Relaxed structures: HfSi2 on Si(001), with segregated Ga

The contact is strained to fit the semiconductor's face, in one or more orientations, and the learned potential PET-MAD chose the terminations. DFT then relaxed each cell, with the semiconductor's middle held.

A periodic cell with two interfaces (Ga2Hf16Si94), relaxed in r2SCAN:
112
Lattice="7.6929 0 0 0 7.6929 0 3.8404 -1.5584 36.1766" pbc="T T T"
Si 3.846 1.923 0.68
Si 7.693 1.923 0.68
Si 3.846 5.77 0.68
Si 7.693 5.77 0.68
Si 1.923 1.923 2.04
Si 5.77 1.923 2.04
Si 1.923 5.77 2.04
Si 5.77 5.77 2.04
Si 1.923 0 3.4
Si 5.77 0 3.4
Si 1.923 3.846 3.4
Si 5.77 3.846 3.4
Si 3.846 0 4.76
Si 7.693 0 4.76
Si 3.846 3.846 4.76
Si 7.693 3.846 4.76
Si 7.692 1.901 6.146
Si 3.846 5.796 6.092
Si 7.692 5.793 6.093
Si 3.846 1.893 6.169
Si 1.925 5.817 7.429
Si 5.767 5.817 7.429
Si 1.903 1.845 7.546
Si 5.788 1.845 7.546
Si 1.928 3.882 8.717
Si 5.764 3.882 8.717
Si 1.896 -0.081 9.015
Si 5.796 -0.08 9.014
Si 3.846 4.242 9.989
Si 7.692 4.316 9.963
Ga 3.846 6.783 10.316
Si 7.692 6.771 10.322
Si 3.845 2.491 11.52
Si 7.691 2.541 11.515
Hf 1.898 0.493 11.889
Hf 5.793 0.493 11.889
Hf 3.845 5.186 12.661
Hf 7.692 5.215 12.663
Si 1.92 3.083 13.005
Si 5.77 3.082 13.005
Si 3.845 0.211 13.788
Si 7.691 0.233 13.806
Si 1.92 6.436 14.101
Si 5.771 6.436 14.101
Si 3.846 3.542 14.863
Si 7.693 3.546 14.853
Hf 1.921 1.46 15.329
Hf 5.769 1.46 15.328
Hf 3.845 6.079 16.054
Hf 7.692 6.08 16.053
Si 1.921 3.979 16.54
Si 5.769 3.979 16.54
Si 3.845 1.072 17.244
Si 7.692 1.085 17.246
Si 1.923 -0.366 17.597
Si 5.768 -0.366 17.597
Si 3.845 4.407 18.305
Si 7.692 4.407 18.305
Hf 5.762 2.333 18.785
Hf 9.62 2.333 18.785
Hf 3.845 -0.753 19.536
Hf 7.691 -0.747 19.524
Si 5.77 4.837 20.026
Si 9.612 4.837 20.026
Si 3.845 2.001 20.72
Si 7.691 2.002 20.7
Si 5.767 0.525 21.06
Si 9.616 0.525 21.06
Si 3.846 5.223 21.734
Si 7.692 5.246 21.726
Hf 5.772 3.166 22.293
Hf 9.609 3.166 22.293
Hf 3.844 0.132 22.925
Hf 7.692 0.129 22.894
Si 5.801 5.797 23.356
Si 9.58 5.796 23.355
Si 3.843 2.498 24.28
Si 7.691 2.471 24.291
Si 7.691 6.069 24.91
Ga 3.845 6.084 25.004
Si 3.843 0.646 25.846
Si 7.69 0.544 25.87
Si 3.842 4.023 26.065
Si 7.689 4.054 26.051
Si 5.753 0.442 27.239
Si 9.625 0.442 27.24
Si 5.764 4.147 27.392
Si 9.613 4.147 27.393
Si 5.761 6.172 28.623
Si 9.616 6.172 28.624
Si 5.774 2.255 28.746
Si 9.602 2.255 28.746
Si 3.842 6.148 30.019
Si 7.688 6.15 30.013
Si 3.842 2.277 30.078
Si 7.688 2.274 30.09
Si 3.84 0.365 31.417
Si 7.687 0.365 31.417
Si 3.84 4.211 31.417
Si 7.687 4.211 31.417
Si 5.764 0.365 32.777
Si 9.61 0.365 32.777
Si 5.764 4.211 32.777
Si 9.61 4.211 32.777
Si 5.764 2.288 34.137
Si 9.61 2.288 34.137
Si 5.764 6.134 34.137
Si 9.61 6.134 34.137
Si 3.84 2.288 35.497
Si 7.687 2.288 35.497
Si 3.84 6.134 35.497
Si 7.687 6.134 35.497

A periodic cell with two interfaces (Ga2Hf16Si86), relaxed in r2SCAN:
104
Lattice="7.6929 0 0 0 7.6929 0 1.9226 -1.9315 33.4929" pbc="T T T"
Si 3.846 1.923 0.68
Si 7.693 1.923 0.68
Si 3.846 5.77 0.68
Si 7.693 5.77 0.68
Si 1.923 1.923 2.04
Si 5.77 1.923 2.04
Si 1.923 5.77 2.04
Si 5.77 5.77 2.04
Si 1.923 0 3.4
Si 5.77 0 3.4
Si 1.923 3.846 3.4
Si 5.77 3.846 3.4
Si 3.846 0 4.76
Si 7.693 0 4.76
Si 3.846 3.846 4.76
Si 7.693 3.846 4.76
Si 3.851 1.92 6.124
Si 7.686 1.92 6.125
Si 3.851 5.773 6.124
Si 7.687 5.773 6.125
Si 1.922 1.929 7.469
Si 5.768 1.914 7.486
Si 1.922 5.766 7.469
Si 5.768 5.78 7.486
Si 1.922 0.002 8.83
Si 5.772 0.001 8.817
Si 1.921 3.848 8.842
Ga 5.77 3.847 8.856
Si 3.853 0.001 10.287
Si 7.686 0.001 10.292
Si 3.771 3.847 10.362
Si 7.766 3.847 10.364
Hf 5.769 1.947 11.141
Hf 5.769 5.749 11.141
Hf 1.922 1.938 11.201
Hf 1.922 5.757 11.201
Si 1.923 0.001 13.21
Si 5.771 0.001 13.191
Si 3.85 1.927 13.205
Si 7.692 1.926 13.207
Si 1.925 3.848 13.234
Si 5.767 3.848 13.195
Si 3.849 5.771 13.205
Si 7.692 5.772 13.207
Hf 3.85 0.002 15.282
Hf 7.685 0.002 15.284
Hf 3.85 3.849 15.288
Hf 7.684 3.849 15.286
Si 1.923 1.929 15.957
Si 5.769 1.925 15.956
Si 1.923 5.769 15.957
Si 5.769 5.773 15.956
Si 3.848 1.925 17.52
Si 7.694 1.928 17.519
Si 3.849 5.772 17.52
Si 7.694 5.768 17.52
Hf 1.932 0.002 18.195
Hf 5.766 0.002 18.195
Hf 1.933 3.848 18.192
Hf 5.767 3.848 18.189
Si 7.692 3.849 20.247
Si 3.847 0.003 20.29
Si 7.694 0.003 20.271
Si 1.926 1.925 20.274
Si 5.768 1.927 20.275
Si 3.849 3.849 20.285
Si 1.926 5.772 20.274
Si 5.768 5.77 20.275
Hf 3.85 1.946 22.341
Hf 7.694 1.939 22.282
Hf 3.851 5.749 22.341
Hf 7.694 5.757 22.281
Si 1.851 3.847 23.123
Si 5.846 3.847 23.123
Si 1.932 0 23.196
Si 5.765 0 23.197
Ga 3.849 3.844 24.631
Si 7.695 3.844 24.645
Si 3.85 -0.002 24.67
Si 7.694 -0.002 24.658
Si 3.847 1.911 26.003
Si 7.693 1.925 26.02
Si 3.847 5.777 26.003
Si 7.693 5.762 26.019
Si 1.929 1.913 27.366
Si 5.765 1.913 27.366
Si 1.929 5.765 27.366
Si 5.765 5.765 27.366
Si 1.923 -0.008 28.733
Si 5.769 -0.008 28.733
Si 1.923 3.838 28.733
Si 5.769 3.838 28.733
Si 3.846 -0.008 30.093
Si 7.692 -0.008 30.093
Si 3.846 3.838 30.093
Si 7.692 3.838 30.093
Si 3.846 1.915 31.453
Si 7.692 1.915 31.453
Si 3.846 5.761 31.453
Si 7.692 5.761 31.453
Si 1.923 1.915 32.813
Si 5.769 1.915 32.813
Si 1.923 5.761 32.813
Si 5.769 5.761 32.813
